Relaxed crystal structures

RbTmS2 (R-3m), relaxed in PBE:
{"group": "R-3m", "cell": {"a": 4.026, "c": 22.999}, "sites": [["Rb", "3a", 0, 0, 0], ["Tm", "3b", 0, 0, 0.5], ["S", "6c", 0, 0, 0.2299]]}

Rb2Pt3S4 (Fmmm), relaxed in PBE:
{"group": "Fmmm", "cell": {"a": 6.504, "b": 10.996, "c": 13.39}, "sites": [["Rb", "8i", 0, 0, 0.3486], ["Pt", "4a", 0, 0, 0], ["Pt", "8e", 0.25, 0.25, 0], ["S", "16m", 0, 0.1682, 0.1102]]}

RbPt2S3 (R-3m), relaxed in PBE:
{"group": "R-3m", "cell": {"a": 7.189, "c": 20.401}, "sites": [["Rb", "6c", 0, 0, 0.1933], ["Pt", "3a", 0, 0, 0], ["Pt", "9e", 0.5, 0, 0], ["S", "18h", 0.1708, 0.8292, 0.0564]]}

RbAuS (Cmcm), relaxed in PBE:
{"group": "Cmcm", "cell": {"a": 6.738, "b": 8.121, "c": 7.149}, "sites": [["Rb", "4c", 0, 0.6231, 0.25], ["Au", "4a", 0, 0, 0], ["S", "4c", 0, 0.1837, 0.25]]}

Rb2Pb2S3 (I213), relaxed in PBE:
{"group": "I2_13", "cell": {"a": 10.3}, "sites": [["Rb", "8a", 0.0361, 0.0361, 0.0361], ["Pb", "8a", 0.2544, 0.2544, 0.2544], ["S", "12b", 0.3114, 0, 0.25]]}

Rb2Pb2S3 (C2/c), relaxed in PBE:
{"group": "C2/c", "cell": {"a": 14.656, "b": 10.427, "c": 8.243, "beta": 110.6}, "sites": [["Rb", "8f", 0.1418, 0.0925, 1.0112], ["Pb", "8f", 0.1257, 0.6722, 0.9373], ["S", "4e", 0, 0.1451, 0.25], ["S", "8f", 0.2667, 0.3168, 0.2953]]}

RbTlS (P21/m), relaxed in PBE:
{"group": "P2_1/m", "cell": {"a": 6.589, "b": 4.65, "c": 7.798, "beta": 114.02}, "sites": [["Rb", "2e", 0.2888, 0.25, 0.0959], ["Tl", "2e", 0.2531, 0.25, 0.5714], ["S", "2e", 0.8583, 0.25, 0.238]]}

Rb2Pb2S3 (C2/m), relaxed in PBE:
{"group": "C2/m", "cell": {"a": 25.134, "b": 4.142, "c": 10.131, "beta": 95.62}, "sites": [["Rb", "4i", 0.3201, 0, 0.0287], ["Rb", "4i", 0.9627, 0, 0.1521], ["Pb", "4i", 0.2965, 0, 0.3975], ["Pb", "4i", 0.1186, 0, 0.2906], ["S", "4i", 0.2144, 0, 0.2062], ["S", "4i", 0.8513, 0, 0.2985], ["S", "4i", 0.5708, 0, 0.134]]}

RbTlS (I-4m2), relaxed in PBE:
{"group": "I-4m2", "cell": {"a": 11.169, "c": 8.177}, "sites": [["Rb", "8g", 0.2842, 0.2842, 0], ["Tl", "8i", 0.1689, 0, 0.8313], ["S", "8i", 0.191, 0, 0.1827]]}
